Relaxed crystal structures

Cu2SiO4 (Fddd), relaxed in r2SCAN+U:
{"group": "Fddd", "origin": 2, "cell": {"a": 5.558, "b": 10.758, "c": 9.93}, "sites": [["Si", "8a", 0.125, 0.125, 0.125], ["Cu", "16g", 0.125, 0.125, 0.4767], ["O", "32h", 0.9539, 0.046, 0.2273]]}

CuSiO3 (Pnma), relaxed in r2SCAN+U:
{"group": "Pnma", "cell": {"a": 8.441, "b": 5.555, "c": 9.974}, "sites": [["Cu", "4a", 0, 0, 0], ["Cu", "4b", 0, 0, 0.5], ["Si", "4c", 0.2612, 0.25, 0.3049], ["Si", "4c", 0.1533, 0.75, 0.2408], ["O", "8d", 0.2514, 0.0027, 0.2141], ["O", "4c", 0.4327, 0.25, 0.378], ["O", "4c", 1.0103, 0.75, 0.1321], ["O", "4c", 0.1164, 0.25, 0.4119], ["O", "4c", 0.0972, 0.75, 0.396]]}

CuSiO3 (Pbam), relaxed in r2SCAN+U:
{"group": "Pbam", "cell": {"a": 8.291, "b": 9.888, "c": 5.594}, "sites": [["Cu", "4e", 0, 0, 0.2492], ["Cu", "4f", 0, 0.5, 0.2501], ["Si", "4g", 0.2613, 0.3011, 0], ["Si", "4h", 0.1554, 0.2401, 0.5], ["O", "8i", 0.2538, 0.2105, 0.2478], ["O", "4g", 0.4336, 0.3786, 0], ["O", "4h", 1.0075, 0.1322, 0.5], ["O", "4g", 0.1094, 0.4044, 0], ["O", "4h", 0.1031, 0.398, 0.5]]}

Cu2SiO4 (I41/amd), relaxed in r2SCAN+U:
{"group": "I4_1/amd", "origin": 2, "cell": {"a": 5.425, "c": 9.755}, "sites": [["Si", "4a", 0, 0.75, 0.125], ["Cu", "8d", 0, 0, 0.5], ["O", "16h", 0, 0.499, 0.2194]]}

Cu8GeSi3O16 (C222), relaxed in r2SCAN+U:
{"group": "C222", "cell": {"a": 7.735, "b": 9.654, "c": 7.737}, "sites": [["Ge", "2a", 0, 0, 0], ["Si", "2c", 0.5, 0, 0.5], ["Si", "4k", 0.25, 0.25, 0.2491], ["Cu", "8l", 0.3793, 0.1274, 0.8732], ["Cu", "8l", 0.1266, 0.1269, 0.6205], ["O", "8l", 0.1316, 0.1053, 0.8678], ["O", "8l", 0.6245, 0.0959, 0.3759], ["O", "8l", 0.3729, 0.1534, 0.1242], ["O", "8l", 0.124, 0.1549, 0.373]]}

Cu4Si3O10 (I41/amd), relaxed in r2SCAN+U:
{"group": "I4_1/amd", "origin": 2, "cell": {"a": 5.359, "c": 28.045}, "sites": [["Si", "4a", 0, 0.75, 0.125], ["Si", "8e", 0.5, 0.75, 0.2179], ["Cu", "16h", 0.2484, 0.25, 0.1715], ["O", "16h", 0, 0.496, 0.1573], ["O", "16h", 0.5, 0.4942, 0.1864], ["O", "8c", 0.25, 0.75, 0.25]]}

Cu8GeSi3O16 (P-4m2), relaxed in r2SCAN+U:
{"group": "P-4m2", "cell": {"a": 5.47, "c": 9.656}, "sites": [["Ge", "1a", 0, 0, 0], ["Si", "1c", 0.5, 0.5, 0.5], ["Si", "2g", 0.5, 0, 0.2533], ["Cu", "4k", 0.255, 0.5, 0.1306], ["Cu", "4j", 0, 0.2496, 0.3761], ["O", "4j", 0, 0.2612, 0.1066], ["O", "4k", 0.5, 0.2475, 0.1563], ["O", "4j", 0.2498, 0, 0.3482], ["O", "4k", 0.2495, 0.5, 0.4049]]}

CuSiO3 (Pmc21), relaxed in r2SCAN+U:
{"group": "Pmc2_1", "cell": {"a": 5.561, "b": 5.062, "c": 8.13}, "sites": [["Cu", "4c", 0.2492, 0.4996, 0.038], ["Si", "2a", 0, 0.0975, 0.2771], ["Si", "2b", 0.5, 0.972, 0.1766], ["O", "4c", 0.2467, 0.9157, 0.2776], ["O", "2a", 0, 0.2961, 0.4332], ["O", "2b", 0.5, 0.7622, 0.0246], ["O", "2a", 0, 0.2603, 0.1037], ["O", "2b", 0.5, 0.28, 0.1241]]}

Cu3(AsO4)2 (P21/c), relaxed in r2SCAN+U:
{"group": "P2_1/c", "cell": {"a": 6.207, "b": 7.848, "c": 6.39, "beta": 110.57}, "sites": [["Cu", "2a", 0, 0, 0], ["Cu", "4e", 0.2705, 0.2388, 0.3941], ["As", "4e", 0.7438, 0.1153, 0.3561], ["O", "4e", 0.4994, 0.2291, 0.2525], ["O", "4e", 0.9736, 0.2446, -0.0532], ["O", "4e", 0.2487, -0.0034, 0.4189], ["O", "4e", 0.2314, 0.0084, 0.8552]]}
